Relaxed point defects in Bi3SbTe6 (P21/m)

Each is one defect in a periodic cell, named by the atoms that it adds and removes. Nearby atoms may have rearranged, and its site needn't be the most stable one. Unless it was free, the lattice is the bulk crystal's, which may come from another functional.

Pb in place of one Bi atom (Bi17PbSb6Te36, charge +1), relaxed in r2SCAN+rVV10:
60
Lattice="13.0187 0 -0.0185 0 13.0211 0 -4.3224 0 12.6018" pbc="T T T"
Sb 10.298 9.474 0.185
Sb 10.621 5.413 0.277
Sb 10.787 1.217 0.412
Te 4.746 5.444 0.949
Te 4.754 9.785 0.867
Te 4.722 1.103 0.962
Te 12.155 7.592 1.439
Te 12.271 3.376 1.555
Bi 6.924 11.957 1.734
Bi 6.954 3.245 1.766
Bi 6.889 7.574 1.793
Te -0.364 12.329 1.796
Te 8.971 1.078 2.63
Te 8.95 5.428 2.606
Te 8.947 9.78 2.639
Te 1.586 0.926 2.999
Te 1.942 5.354 3.342
Te 1.996 9.741 3.29
Bi -0.822 9.828 4.268
Bi -0.855 5.463 4.36
Pb -1.169 1.204 4.571
Te 5.584 3.231 4.815
Te 5.683 7.583 4.751
Te 5.646 11.95 4.781
Bi 2.661 7.6 5.421
Bi 2.6 11.91 5.461
Bi 2.576 3.344 5.722
Te 9.064 1.065 6.326
Te 9.137 5.396 6.269
Te -0.37 7.676 6.281
Te 9.144 9.741 6.252
Te -0.389 11.86 6.358
Te -0.414 3.47 6.502
Bi 5.987 1.07 7.048
Bi 6.104 5.385 6.991
Bi 6.085 9.789 6.995
Te 3.062 9.783 7.635
Te 3.081 5.446 7.746
Te 2.997 1.033 7.772
Bi 9.503 3.235 8.327
Bi 9.55 7.566 8.284
Bi 9.536 11.87 8.287
Te 6.671 3.258 9.219
Te 6.733 7.589 9.18
Te 6.712 11.886 9.214
Te -0.229 7.575 9.941
Te -0.174 11.975 9.91
Te -0.274 3.211 10.039
Bi 1.662 5.316 10.84
Bi 1.821 9.814 10.798
Bi 1.831 1.069 10.902
Te -3.469 1.069 11.087
Te -3.512 5.392 11.082
Te -3.493 9.78 11.099
Te 4.075 7.632 11.637
Te 3.97 11.932 11.627
Te 4.01 3.257 11.678
Sb -1.904 7.555 12.237
Sb -1.786 11.869 12.256
Sb -1.948 3.182 12.372

Pb in place of one Bi atom (Bi17PbSb6Te36, charge +3), relaxed in r2SCAN+rVV10:
60
Lattice="13.0187 0 -0.0185 0 13.0211 0 -4.3224 0 12.6018" pbc="T T T"
Sb 10.264 9.444 0.215
Sb 10.569 5.377 0.308
Sb 10.844 1.218 0.407
Te 4.737 9.784 0.832
Te 4.666 1.094 0.917
Te 4.721 5.406 0.918
Te 12.116 7.561 1.478
Te 12.281 3.385 1.576
Bi 6.91 11.969 1.746
Bi 6.932 3.24 1.773
Bi 6.835 7.568 1.798
Te -0.258 12.397 1.84
Te 8.989 1.078 2.618
Te 8.917 5.428 2.645
Te 8.91 9.778 2.655
Te 1.653 1.045 3.014
Te 2.043 9.79 3.283
Te 1.948 5.37 3.357
Bi -0.771 9.806 4.246
Bi -0.841 5.449 4.391
Pb -1.19 1.165 4.602
Te 5.56 3.212 4.823
Te 5.688 7.563 4.769
Te 5.673 11.927 4.785
Bi 2.694 7.633 5.413
Bi 2.657 11.955 5.446
Bi 2.608 3.385 5.754
Te 9.037 1.076 6.315
Te 9.124 5.4 6.28
Te -0.362 7.671 6.279
Te 9.13 9.783 6.26
Te -0.348 11.834 6.356
Te -0.404 3.428 6.542
Bi 6.094 5.379 7.007
Bi 6.08 9.773 7.02
Bi 5.975 1.059 7.052
Te 3.054 9.826 7.62
Te 3.005 1.064 7.787
Te 3.085 5.511 7.762
Bi 9.471 3.231 8.335
Bi 9.538 7.581 8.285
Bi 9.516 11.887 8.307
Te 6.646 3.222 9.228
Te 6.723 7.57 9.192
Te 6.7 11.884 9.225
Te -0.263 3.164 9.944
Te -0.213 7.546 9.909
Te -0.174 11.943 9.88
Bi 1.672 5.272 10.81
Bi 1.834 9.78 10.776
Bi 1.851 1.003 10.873
Te -3.525 5.433 11.037
Te -3.487 1.076 11.057
Te -3.502 9.785 11.093
Te 3.985 11.919 11.645
Te 4.028 3.24 11.699
Te 4.059 7.601 11.665
Sb -1.884 7.585 12.208
Sb -1.803 11.899 12.243
Sb -1.969 3.227 12.283

Pb in place of one Bi atom (Bi17PbSb6Te36, charge +2, atomic moments summing to 0.6 μB), relaxed in r2SCAN+rVV10:
60
Lattice="13.0187 0 -0.0185 0 13.0211 0 -4.3224 0 12.6018" pbc="T T T"
Sb 10.276 9.471 0.186
Sb 10.594 5.405 0.29
Sb 10.808 1.224 0.41
Te 4.704 1.099 0.935
Te 4.74 5.425 0.931
Te 4.748 9.781 0.852
Te 12.131 7.584 1.454
Te 12.272 3.391 1.561
Bi 6.916 11.955 1.739
Bi 6.945 3.239 1.773
Bi 6.869 7.565 1.796
Te -0.312 12.367 1.818
Te 8.978 1.075 2.625
Te 8.939 5.429 2.626
Te 8.937 9.778 2.639
Te 1.624 0.981 3.009
Te 1.944 5.367 3.344
Te 2.016 9.761 3.29
Bi -0.796 9.813 4.267
Bi -0.843 5.462 4.382
Pb -1.178 1.183 4.582
Te 5.572 3.228 4.817
Te 5.69 7.577 4.756
Te 5.66 11.943 4.78
Bi 2.684 7.614 5.416
Bi 2.63 11.931 5.453
Bi 2.595 3.362 5.727
Te 9.057 1.071 6.324
Te 9.131 5.4 6.282
Te -0.357 7.674 6.293
Te 9.142 9.762 6.263
Te -0.373 11.853 6.358
Te -0.41 3.446 6.519
Bi 5.983 1.069 7.045
Bi 6.095 5.388 6.998
Bi 6.084 9.785 7.001
Te 3.057 9.804 7.627
Te 3.003 1.052 7.771
Te 3.079 5.472 7.75
Bi 9.481 3.232 8.337
Bi 9.541 7.576 8.291
Bi 9.52 11.88 8.303
Te 6.651 3.246 9.218
Te 6.723 7.586 9.183
Te 6.699 11.888 9.215
Te -0.226 7.558 9.932
Te -0.178 11.959 9.895
Te -0.27 3.186 9.992
Bi 1.668 5.291 10.826
Bi 1.82 9.797 10.786
Bi 1.843 1.036 10.884
Te -3.475 1.066 11.073
Te -3.514 5.407 11.064
Te -3.497 9.777 11.104
Te 4.063 7.618 11.648
Te 3.977 11.922 11.634
Te 4.018 3.245 11.691
Sb -1.895 7.56 12.232
Sb -1.961 3.192 12.333
Sb -1.791 11.872 12.253

Pb in place of one Bi atom (Bi47PbSb16Te96, charge -1), relaxed in r2SCAN+rVV10:
160
Lattice="0 17.3614 0 -8.6963 8.6807 -12.5833 -17.3411 8.6807 12.6204" pbc="T T T"
Te -9.548 11.931 -11.107
Te -9.541 16.269 -11.137
Te -9.543 20.597 -11.137
Te -9.549 24.933 -11.115
Te -6.704 9.75 -9.288
Te -6.72 14.094 -9.31
Te -6.672 18.44 -9.302
Te -6.717 22.779 -9.309
Bi -9.508 14.068 -8.354
Bi -9.477 18.437 -8.425
Bi -9.507 22.804 -8.361
Pb -9.642 9.737 -8.344
Bi -6.1 7.623 -7.154
Bi -6.102 11.881 -7.157
Bi -6.047 16.251 -7.106
Bi -6.05 20.618 -7.104
Te -9.116 16.281 -6.389
Te -9.122 20.576 -6.392
Te -9.102 11.985 -6.315
Te -9.094 24.851 -6.298
Te -12.6 14.13 -6.162
Te -12.592 18.466 -6.164
Te -12.604 22.803 -6.162
Te -12.594 27.147 -6.152
Bi -15.678 18.461 -5.464
Bi -15.678 14.118 -5.442
Bi -15.68 22.806 -5.441
Bi -15.67 27.142 -5.434
Te -5.687 5.408 -4.861
Te -5.717 9.747 -4.88
Te -18.724 14.091 -4.857
Te -5.69 14.084 -4.866
Te -18.718 18.424 -4.881
Te -5.701 18.427 -4.88
Te -18.727 22.759 -4.856
Te -18.719 27.105 -4.855
Bi -12.209 11.953 -4.138
Bi -12.243 16.291 -4.133
Bi -12.244 20.621 -4.132
Bi -12.216 24.959 -4.137
Te -15.048 16.292 -3.253
Te -15.05 20.624 -3.254
Te -15.022 11.954 -3.246
Te -15.026 24.966 -3.244
Te -8.916 7.625 -2.693
Te -8.922 11.957 -2.686
Te -21.931 16.304 -2.666
Te -8.911 16.301 -2.715
Te -21.932 20.634 -2.666
Te -8.907 20.645 -2.719
Te -21.927 24.981 -2.678
Te -21.925 29.323 -2.679
Bi -6.868 5.443 -1.825
Bi -6.887 9.786 -1.803
Bi -19.908 14.128 -1.769
Bi -6.872 14.125 -1.826
Bi -19.906 18.464 -1.751
Bi -6.882 18.465 -1.812
Bi -19.911 22.8 -1.766
Bi -19.902 27.145 -1.779
Te -12.169 9.785 -1.421
Te -12.17 14.121 -1.423
Te -12.167 18.465 -1.43
Te -12.17 22.81 -1.423
Te -4.763 7.604 -0.892
Te -4.765 11.947 -0.891
Te -4.766 16.287 -0.877
Te -4.764 20.622 -0.879
Te -17.784 16.28 -0.831
Te -17.785 20.625 -0.831
Te -17.783 24.959 -0.84
Te -17.782 29.303 -0.842
Sb -10.473 20.646 -0.351
Sb -10.479 7.621 -0.322
Sb -10.483 11.955 -0.314
Sb -23.527 16.305 -0.307
Sb -10.476 16.29 -0.346
Sb -23.528 20.635 -0.308
Sb -23.525 24.979 -0.325
Sb -23.524 29.322 -0.326
Sb -2.506 9.745 0.336
Sb -2.505 14.09 0.35
Sb -2.5 5.4 0.352
Sb -15.566 14.09 0.386
Sb -15.566 18.427 0.384
Sb -2.512 18.43 0.38
Sb -15.567 22.761 0.389
Sb -15.561 27.105 0.386
Te -8.266 5.429 0.875
Te -8.267 9.766 0.886
Te -21.295 14.102 0.912
Te -8.267 14.107 0.875
Te -21.299 18.445 0.901
Te -8.267 18.447 0.874
Te -21.297 22.786 0.916
Te -21.291 27.124 0.9
Te -13.885 11.921 1.48
Te -13.882 16.263 1.477
Te -13.881 20.599 1.478
Te -13.884 24.938 1.482
Bi -6.124 7.578 1.794
Bi -6.13 11.927 1.794
Bi -6.144 16.26 1.803
Bi -6.144 20.608 1.8
Bi -19.173 24.945 1.845
Bi -19.172 29.281 1.842
Bi -19.172 16.259 1.863
Bi -19.174 20.604 1.864
Te -4.114 5.404 2.701
Te -4.107 9.749 2.693
Te -17.149 14.085 2.749
Te -4.115 14.087 2.701
Te -17.147 18.425 2.748
Te -4.138 18.429 2.716
Te -17.146 27.106 2.748
Te -17.151 22.764 2.75
Te -11.008 9.754 3.286
Te -11.01 14.103 3.286
Te -11.005 18.435 3.298
Te -11.014 22.764 3.286
Bi -13.805 9.758 4.192
Bi -13.805 14.097 4.196
Bi -13.806 18.439 4.189
Bi -13.807 22.779 4.199
Te -7.3 7.611 4.889
Te -7.302 11.966 4.89
Te -20.351 16.293 4.91
Te -7.309 16.303 4.903
Te -7.31 20.634 4.902
Te -20.351 20.655 4.91
Te -20.337 24.986 4.916
Te -20.341 29.321 4.914
Bi -10.344 7.583 5.475
Bi -10.345 11.918 5.478
Bi -10.351 16.259 5.486
Bi -10.352 20.604 5.487
Te -13.42 7.581 6.214
Te -13.421 11.915 6.215
Te -13.429 16.261 6.213
Te -13.431 20.596 6.215
Te -16.914 14.122 6.425
Te -16.925 18.469 6.42
Te -16.913 22.816 6.426
Te -16.917 27.15 6.43
Bi -20.021 18.467 7.122
Bi -20.012 14.129 7.156
Bi -20.011 22.806 7.159
Bi -19.999 27.148 7.155
Bi -16.549 11.953 8.449
Bi -16.56 16.29 8.44
Bi -16.56 20.629 8.44
Bi -16.55 24.968 8.45
Te -19.349 11.953 9.347
Te -19.359 16.297 9.334
Te -19.358 20.626 9.337
Te -19.351 24.974 9.348
Te -16.497 18.465 11.145
Te -16.504 9.784 11.171
Te -16.499 14.123 11.154
Te -16.496 22.808 11.153

One interstitial H atom (Bi18HSb6Te36, charge +1), loosely relaxed in r2SCAN+rVV10:
61
Lattice="13.0187 0 -0.0185 0 13.0211 0 -4.3224 0 12.6018" pbc="T T T"
Sb 10.56 1.172 0.346
Sb 10.564 9.865 0.345
Sb 10.55 5.522 0.363
Te 4.686 1.094 0.928
Te 4.7 5.434 0.921
Te 4.69 9.771 0.924
Te 12.191 3.306 1.516
Te 12.196 7.652 1.523
Te 12.196 11.991 1.516
Bi 6.906 11.926 1.659
Bi 6.889 3.255 1.757
Bi 6.885 7.596 1.755
Te 8.892 9.786 2.648
Te 8.893 1.079 2.651
Te 8.895 5.437 2.672
Te 1.938 1.115 3.372
Te 1.986 5.453 3.37
Te 1.944 9.809 3.37
Bi -0.876 1.171 4.285
Bi -0.831 5.485 4.298
Bi -0.874 9.806 4.282
H 5.445 0.581 4.515
Te 5.549 11.893 4.664
Te 5.635 3.18 4.863
Te 5.639 7.703 4.863
Bi 2.633 7.618 5.541
Bi 2.629 3.28 5.554
Bi 2.538 11.952 5.557
Te 9.069 1.052 6.323
Te -0.438 3.304 6.325
Te 9.122 5.395 6.294
Te -0.437 7.646 6.318
Te 9.076 9.726 6.332
Te -0.478 11.987 6.303
Bi 6.031 5.436 6.975
Bi 6.039 1.12 7.313
Bi 6.044 9.705 7.305
Te 3.017 1.11 7.809
Te 3.055 5.457 7.768
Te 3.02 9.784 7.796
Bi 9.563 3.22 8.311
Bi 9.568 7.536 8.322
Bi 9.577 11.889 8.325
Te 6.701 3.294 9.244
Te 6.709 7.536 9.255
Te 6.776 11.927 9.372
Te -0.224 7.591 9.943
Te -0.225 3.257 9.952
Te -0.22 11.939 9.951
Bi 1.789 1.1 10.848
Bi 1.781 9.769 10.837
Bi 1.794 5.432 10.853
Te -3.498 1.051 11.101
Te -3.506 5.382 11.095
Te -3.503 9.718 11.097
Te 4 11.935 11.611
Te 3.973 3.256 11.691
Te 3.971 7.595 11.693
Sb -1.856 3.157 12.281
Sb -1.865 7.513 12.267
Sb -1.867 11.848 12.273

One interstitial H atom (Bi18HSb6Te36, charge -1), loosely relaxed in r2SCAN+rVV10:
61
Lattice="13.0187 0 -0.0185 0 13.0211 0 -4.3224 0 12.6018" pbc="T T T"
H 2.651 9.603 0.044
Sb 10.616 1.23 0.3
Sb 10.63 5.515 0.298
Sb 10.486 9.867 0.32
Te 4.781 1.088 1.007
Te 4.751 5.547 0.988
Te 5.047 9.885 1.157
Te 12.339 3.318 1.477
Te 12.223 7.667 1.461
Te 12.209 11.998 1.467
Bi 6.885 3.321 1.744
Bi 7 7.618 1.834
Bi 7.042 12.041 1.881
Te 9.049 5.406 2.649
Te 9.08 1.299 2.671
Te 9.03 9.814 2.742
Te 2.039 1.078 3.374
Te 2.038 5.439 3.373
Te 2.021 9.773 3.366
Bi -0.787 1.118 4.246
Bi -0.782 5.434 4.247
Bi -0.787 9.786 4.28
Te 5.618 3.206 4.788
Te 5.64 7.568 4.833
Te 5.628 11.837 4.828
Bi 2.627 3.238 5.573
Bi 2.651 7.585 5.565
Bi 2.648 11.922 5.58
Te 9.08 1.048 6.221
Te 9.084 5.294 6.239
Te -0.441 3.268 6.294
Te -0.426 7.589 6.305
Te 9.087 9.669 6.275
Te -0.429 11.96 6.312
Bi 6.03 1.041 6.997
Bi 6.016 5.357 7.014
Bi 6.028 9.707 7.099
Te 3.043 1.072 7.791
Te 3.038 5.426 7.788
Te 3.032 9.755 7.815
Bi 9.537 7.437 8.225
Bi 9.542 11.906 8.184
Bi 9.412 3.194 8.384
Te 6.575 3.172 9.171
Te 6.731 7.466 9.227
Te 6.736 11.939 9.209
Te -0.243 3.277 9.993
Te -0.274 7.787 10.055
Te -0.301 11.863 10.068
Te 9.075 9.715 10.788
Bi 1.717 1.096 10.913
Te -3.576 5.247 10.95
Bi 1.692 5.501 10.899
Te -3.558 1.05 11.034
Bi 1.824 9.844 10.987
Te 3.89 3.298 11.632
Te 4.026 7.603 11.714
Te 4.053 12.032 11.741
Sb -2.162 7.892 12.227
Sb -2.234 11.584 12.219
Sb -2.036 3.189 12.256

One interstitial H atom (Bi18HSb6Te36, atomic moments summing to 0.6 μB), relaxed in r2SCAN+rVV10:
61
Lattice="13.0187 0 -0.0185 0 13.0211 0 -4.3224 0 12.6018" pbc="T T T"
Sb 10.55 1.223 0.272
Sb 10.535 5.533 0.304
Sb 10.568 9.898 0.302
H 3.359 8.68 0.59
Te 4.698 5.534 0.943
Te 4.73 1.164 0.95
Te 4.81 9.992 1.047
Te 12.205 3.362 1.487
Te 12.202 7.666 1.471
Te 12.19 12.042 1.475
Bi 6.861 3.364 1.731
Bi 6.902 7.669 1.777
Bi 7.005 12.104 1.813
Te 8.982 1.276 2.64
Te 8.921 5.515 2.647
Te 8.955 9.854 2.644
Te 1.999 1.087 3.365
Te 2.002 5.453 3.373
Te 1.98 9.781 3.377
Bi -0.82 1.088 4.262
Bi -0.815 5.435 4.257
Bi -0.833 9.762 4.271
Te 5.632 3.221 4.827
Te 5.616 11.852 4.821
Te 5.625 7.558 4.855
Bi 2.632 3.24 5.553
Bi 2.625 7.587 5.572
Bi 2.627 11.926 5.566
Te 9.063 0.959 6.197
Te -0.45 3.262 6.286
Te 9.065 5.37 6.257
Te -0.45 7.598 6.306
Te 9.063 9.666 6.262
Te -0.452 11.939 6.297
Bi 6.028 1.015 7.025
Bi 6.009 5.382 7.067
Bi 6.016 9.719 7.1
Te 3.031 1.088 7.783
Te 3.012 5.422 7.786
Te 3.011 9.771 7.819
Bi 9.486 3.178 8.248
Bi 9.529 11.862 8.222
Bi 9.503 7.504 8.284
Te 6.68 3.15 9.199
Te 6.737 11.896 9.241
Te 6.71 7.535 9.27
Te -0.254 3.333 9.953
Te -0.269 7.719 10.031
Te -0.233 12.019 9.972
Te 9.281 5.155 10.839
Bi 1.763 1.175 10.866
Bi 1.735 5.521 10.857
Bi 1.782 9.864 10.902
Te -3.558 1.031 11.03
Te -3.544 9.767 11.088
Te 3.966 3.352 11.656
Te 3.954 7.671 11.686
Te 4.022 12.053 11.694
Sb -2.03 3.211 12.199
Sb -2.078 7.506 12.239
Sb -1.933 11.926 12.265

One interstitial O atom (Bi18OSb6Te36, charge -2), loosely relaxed in r2SCAN+rVV10:
61
Lattice="13.0187 0 -0.0185 0 13.0211 0 -4.3224 0 12.6018" pbc="T T T"
Sb 10.608 1.249 0.243
Sb 10.614 5.495 0.249
Sb 10.508 9.873 0.286
O 2.512 9.639 0.449
Te 4.828 1.124 1.021
Te 4.812 5.571 1.02
Te 5.135 9.906 1.238
Te 12.381 3.327 1.426
Te 12.236 7.679 1.435
Te 12.227 11.997 1.434
Bi 6.916 3.341 1.747
Bi 7.064 7.648 1.852
Bi 7.098 12.062 1.866
Te 9.122 5.422 2.649
Te 9.145 1.327 2.654
Te 9.102 9.844 2.738
Te 2.076 1.041 3.391
Te 2.068 5.447 3.393
Te 2.034 9.751 3.501
Bi -0.763 1.089 4.182
Bi -0.763 5.428 4.214
Bi -0.778 9.764 4.337
Te 5.598 3.204 4.746
Te 5.612 7.59 4.821
Te 5.6 11.812 4.803
Bi 2.62 3.217 5.577
Bi 2.645 7.57 5.642
Bi 2.641 11.893 5.646
Te 9.063 1.034 6.19
Te -0.461 3.238 6.236
Te 9.066 5.302 6.199
Te -0.447 7.54 6.34
Te 9.087 9.674 6.254
Te -0.448 11.98 6.324
Bi 6.02 1.026 6.946
Bi 6.012 5.35 6.97
Bi 6.043 9.708 7.08
Te 3.053 1.085 7.818
Te 3.047 5.373 7.824
Te 3.059 9.745 7.873
Bi 9.543 7.41 8.197
Bi 9.551 11.916 8.172
Bi 9.365 3.161 8.386
Te 6.521 3.165 9.109
Te 6.724 7.448 9.185
Te 6.731 11.964 9.173
Te -0.214 3.324 9.958
Te -0.269 7.781 10.087
Te -0.285 11.867 10.126
Te 9.048 9.716 10.703
Te -3.675 5.24 10.834
Te -3.583 1.116 10.883
Bi 1.693 1.092 10.903
Bi 1.69 5.541 10.905
Bi 1.759 9.837 11.014
Te 3.948 3.319 11.65
Te 4.064 7.627 11.729
Te 4.064 12.053 11.727
Sb -2.102 3.208 12.157
Sb -2.322 7.861 12.274
Sb -2.304 11.474 12.333

One interstitial O atom (Bi18OSb6Te36), loosely relaxed in r2SCAN+rVV10:
61
Lattice="13.0187 0 -0.0185 0 13.0211 0 -4.3224 0 12.6018" pbc="T T T"
Sb 10.467 1.323 0.231
Sb 10.493 9.8 0.197
Sb 10.652 5.541 0.322
Te 4.7 1.125 0.959
Te 4.722 5.46 0.969
Te 4.718 9.775 0.953
Te 12.19 12.038 1.219
Te 12.16 3.32 1.532
Te 12.174 7.699 1.517
Bi 6.908 3.3 1.784
Bi 6.93 7.596 1.764
Bi 6.908 11.961 1.759
Te 8.951 1.103 2.622
Te 8.94 5.456 2.635
Te 8.967 9.82 2.592
O 11.733 11.923 3.127
Te 1.857 1.056 3.363
Te 1.906 5.422 3.364
Te 1.889 9.784 3.36
Bi -0.939 0.948 4.406
Bi -0.875 5.41 4.408
Bi -0.911 9.843 4.377
Te 5.629 3.233 4.841
Te 5.623 7.578 4.828
Te 5.649 11.914 4.831
Bi 2.584 3.227 5.535
Bi 2.587 7.578 5.535
Bi 2.641 11.916 5.51
Te 9.094 1.04 6.312
Te 9.088 5.359 6.314
Te 9.093 9.724 6.292
Te -0.409 3.26 6.395
Te -0.425 7.567 6.395
Te -0.371 11.905 6.471
Bi 6.008 1.066 7.066
Bi 5.998 5.404 7.067
Bi 6.015 9.732 7.068
Te 3.017 1.073 7.772
Te 3.01 5.415 7.764
Te 3.02 9.754 7.77
Bi 9.471 3.196 8.348
Bi 9.5 7.525 8.316
Bi 9.505 11.868 8.331
Te 6.655 3.228 9.257
Te 6.689 7.573 9.258
Te 6.692 11.903 9.258
Te -0.313 3.252 9.999
Te -0.306 7.645 10.013
Te -0.218 11.972 9.986
Bi 1.694 5.455 10.832
Bi 1.773 1.143 10.862
Bi 1.799 9.774 10.853
Te -3.54 5.393 11.129
Te -3.499 1 11.165
Te -3.466 9.776 11.151
Te 3.926 7.574 11.64
Te 3.916 3.335 11.666
Te 3.951 11.967 11.656
Sb -1.936 7.531 12.345
Sb -1.93 3.157 12.352
Sb -1.732 11.847 12.354

One interstitial O atom (Bi18OSb6Te36, charge -4), loosely relaxed in r2SCAN+rVV10:
61
Lattice="13.0187 0 -0.0185 0 13.0211 0 -4.3224 0 12.6018" pbc="T T T"
Sb 10.687 5.718 0.217
Sb 10.47 10.399 0.598
Te 4.712 1.146 0.796
Te 4.538 5.561 0.824
Te 4.651 9.938 0.845
Sb 10.733 1.122 0.953
Te 12.224 3.68 1.448
O 9.744 12.199 1.37
Te 12.15 7.75 1.481
Bi 6.784 7.683 1.647
Bi 6.761 3.441 1.668
Bi 7.494 12.171 1.708
Te -0.171 11.395 1.814
Te 8.85 5.594 2.485
Te 8.806 9.631 2.803
Te 8.801 1.684 2.94
Te 2.113 1.042 3.238
Te 2.081 5.413 3.439
Te 2.222 9.466 3.578
Bi -0.779 0.697 3.708
Bi -0.783 5.36 4.133
Bi -0.631 9.561 4.402
Te 5.589 3.197 4.802
Te 5.676 7.507 4.796
Te 5.721 11.902 4.754
Bi 2.503 3.125 5.529
Bi 2.686 11.844 5.54
Bi 2.697 7.417 5.761
Te -0.549 3.037 5.98
Te 9.127 5.302 6.303
Te -0.313 11.819 6.266
Te 9.179 0.972 6.428
Te -0.322 7.349 6.439
Te 9.252 9.732 6.383
Bi 6.082 0.992 6.98
Bi 6.079 5.315 7.028
Bi 6.146 9.727 6.972
Te 3.053 0.994 7.719
Te 3.168 9.759 7.801
Te 3.106 5.156 7.894
Bi 9.442 3.152 8.434
Bi 9.503 7.431 8.395
Bi 9.497 11.823 8.482
Te 6.614 3.191 9.231
Te 6.646 7.565 9.188
Te 6.648 11.866 9.226
Te -0.376 3.386 9.809
Te -0.372 12.056 9.807
Te -0.412 7.623 9.91
Bi 1.694 1.195 10.703
Bi 1.647 9.85 10.741
Bi 1.751 5.487 10.777
Te -3.595 5.51 11.082
Te -3.586 9.812 11.088
Te -3.628 1.12 11.219
Te 3.71 12.003 11.332
Te 3.826 3.296 11.643
Te 3.802 7.743 11.558
Sb -1.85 3.223 12.234
Sb -1.861 11.902 12.224
Sb -1.9 7.635 12.323

One interstitial O atom (Bi18OSb6Te36, charge -3, atomic moments summing to 0.5 μB), loosely relaxed in r2SCAN+rVV10:
61
Lattice="13.0187 0 -0.0185 0 13.0211 0 -4.3224 0 12.6018" pbc="T T T"
Sb 10.632 5.555 0.37
Sb 10.504 10.262 0.572
Sb 10.519 0.88 0.702
Te 4.595 5.482 0.828
Te 4.732 9.849 0.834
Te 4.717 1.052 0.852
O 9.659 12.05 1.278
Te 12.222 3.43 1.535
Te 12.212 7.649 1.536
Bi 7.374 12.001 1.628
Bi 6.762 3.325 1.684
Bi 6.82 7.599 1.681
Te -0.314 11.789 1.685
Te 8.848 5.467 2.611
Te 8.843 9.556 2.807
Te 8.803 1.47 2.872
Te 2.054 1.16 3.309
Te 2.136 5.451 3.394
Te 2.163 9.658 3.407
Bi -0.77 1.112 4.148
Bi -0.721 5.48 4.073
Bi -0.68 9.765 4.205
Te 5.643 3.217 4.821
Te 5.679 7.559 4.814
Te 5.714 11.925 4.775
Bi 2.71 11.943 5.488
Bi 2.63 3.259 5.569
Bi 2.671 7.568 5.621
Te -0.446 3.285 6.188
Te -0.358 11.977 6.201
Te -0.389 7.573 6.257
Te 9.176 1.013 6.423
Te 9.147 5.361 6.355
Te 9.206 9.737 6.405
Bi 6.081 1.023 7.033
Bi 6.093 5.377 7.048
Bi 6.107 9.764 7.002
Te 3.061 1.061 7.736
Te 3.093 9.818 7.737
Te 3.082 5.364 7.832
Bi 9.468 3.193 8.435
Bi 9.476 7.504 8.447
Bi 9.495 11.85 8.483
Te 6.634 3.219 9.249
Te 6.622 7.576 9.219
Te 6.656 11.894 9.258
Te -0.368 7.489 9.848
Te -0.336 11.957 9.822
Te -0.356 3.317 9.881
Bi 1.682 1.115 10.737
Bi 1.665 9.743 10.708
Bi 1.808 5.408 10.798
Te -3.601 5.429 11.131
Te -3.583 9.753 11.079
Te -3.578 1.067 11.177
Te 3.698 11.906 11.266
Te 3.864 7.639 11.606
Te 3.872 3.205 11.659
Sb -1.868 11.834 12.233
Sb -1.878 3.177 12.273
Sb -1.846 7.529 12.251

One interstitial O atom (Bi18OSb6Te36, charge -1, atomic moments summing to 0.7 μB), loosely relaxed in r2SCAN+rVV10:
61
Lattice="13.0187 0 -0.0185 0 13.0211 0 -4.3224 0 12.6018" pbc="T T T"
Sb 10.662 1.219 0.213
O 2.982 9.573 0.246
Sb 10.619 5.536 0.255
Sb 10.55 9.872 0.307
Te 4.809 1.154 1.034
Te 4.749 5.594 0.979
Te 5.046 10.02 1.236
Te 12.263 7.675 1.44
Te 12.292 3.339 1.456
Te 12.213 12.02 1.457
Bi 6.865 3.378 1.74
Bi 7.006 7.63 1.826
Bi 7.122 12.163 1.874
Te 9.115 1.38 2.613
Te 9.051 5.491 2.631
Te 9.047 9.848 2.707
Te 2.018 1.044 3.392
Te 2.016 5.423 3.378
Te 1.981 9.757 3.432
Bi -0.806 5.403 4.244
Bi -0.807 1.05 4.264
Bi -0.831 9.742 4.317
Te 5.592 3.197 4.78
Te 5.614 7.569 4.828
Te 5.595 11.821 4.812
Bi 2.6 3.209 5.575
Bi 2.631 7.558 5.586
Bi 2.624 11.89 5.61
Te 9.053 1.002 6.223
Te 9.053 5.268 6.239
Te -0.471 3.232 6.285
Te -0.46 7.536 6.316
Te 9.064 9.663 6.26
Te -0.458 11.927 6.344
Bi 6.003 1.011 6.981
Bi 5.999 5.342 6.999
Bi 6.018 9.701 7.091
Te 3.017 1.067 7.807
Te 3.017 5.396 7.796
Te 3.023 9.735 7.845
Bi 9.52 7.416 8.205
Bi 9.522 11.876 8.211
Bi 9.363 3.136 8.405
Te 6.521 3.155 9.156
Te 6.715 7.467 9.212
Te 6.706 11.928 9.2
Te -0.249 3.328 9.98
Te -0.225 7.769 9.99
Te -0.275 11.907 10.091
Te 9.173 9.707 10.832
Bi 1.718 1.145 10.918
Te -3.672 5.257 10.884
Bi 1.718 5.525 10.877
Te -3.559 1.069 10.964
Bi 1.796 9.863 10.974
Te 3.922 3.338 11.65
Te 4.023 7.647 11.709
Te 4.041 12.061 11.729
Sb -2.1 3.207 12.194
Sb -2.108 7.771 12.196
Sb -2.084 11.478 12.325
